Relaxed surfaces of IrLaSrTeH6 (P2/m)

Miller indices refer to the conventional cell with roughly a = 4.8 Å, b = 4.7 Å, c = 6.8 Å, beta = 91.0°. A slab's termination, or an adsorbate's site, needn't be the most stable one. Unless it was free, the lattice is the bulk crystal's, which may come from another functional.

A (001) slab (12 H, 2 Ir, 2 La, 2 Sr and 2 Te atoms), relaxed in r2SCAN with the first 7 atoms held:
20
Lattice="4.704 0 0 0 4.7398 0 0 0 26.6842" pbc="T T F"
Ir 0 0 11.144
La 2.352 2.37 11.144
H 0 1.474 11.919
H 1.185 4.29 12.215
H 3.519 4.29 12.215
Te 2.352 2.302 14.469
Sr 0 4.672 14.469
Te 2.352 2.413 7.765
Sr 0 0.02 7.949
H 1.197 0.452 10.089
H 3.507 0.452 10.089
H 0 3.266 10.369
H 1.209 0.276 16.725
H 3.495 0.276 16.725
H 0 3.055 16.999
La 2.352 2.272 17.684
Ir 0 4.538 17.776
H 0 1.257 18.568
H 1.128 4.078 18.897
H 3.576 4.078 18.897

A (110) slab (24 H, 4 Ir, 4 La, 4 Sr and 4 Te atoms), relaxed in r2SCAN with the first 16 atoms held:
40
Lattice="6.6778 0 0 -0.096 6.6495 0 0 0 27.9404" pbc="T T F"
H 4.422 5.538 11.761
Te -0.023 3.277 12.301
Sr 3.316 3.277 12.301
La -0.071 6.602 12.301
Ir 3.268 6.602 12.301
H 2.21 1.016 12.841
H 4.41 0.711 13.35
H 2.753 5.514 13.443
H 0.566 0.992 14.497
H 5.586 5.795 14.59
H 1.109 5.49 15.1
Sr 0.003 3.229 15.639
Te 3.342 3.229 15.639
Ir -0.045 6.554 15.639
La 3.294 6.554 15.639
H 5.574 0.968 16.179
H 0.466 1.066 7.828
H 5.5 6.058 7.918
H 1.042 5.655 8.395
Te 3.31 3.3 8.864
Ir 6.667 0.037 9.029
Sr -0.022 3.337 8.963
La 3.286 6.576 9.187
H 5.528 1.114 9.573
H 1.097 0.771 10.045
H 6.029 5.542 10.128
H 3.892 1.078 11.205
H 2.199 5.818 11.296
H 1.12 0.688 16.644
H 6.105 5.428 16.735
H 3.968 0.964 17.812
H 2.222 5.735 17.896
H 4.469 5.392 18.367
La -0.063 6.579 18.753
Ir 3.33 6.468 18.912
Sr 3.341 3.169 18.978
Te 0.009 3.206 19.077
H 2.276 0.851 19.546
H 4.497 0.448 20.022
H 2.853 5.439 20.112
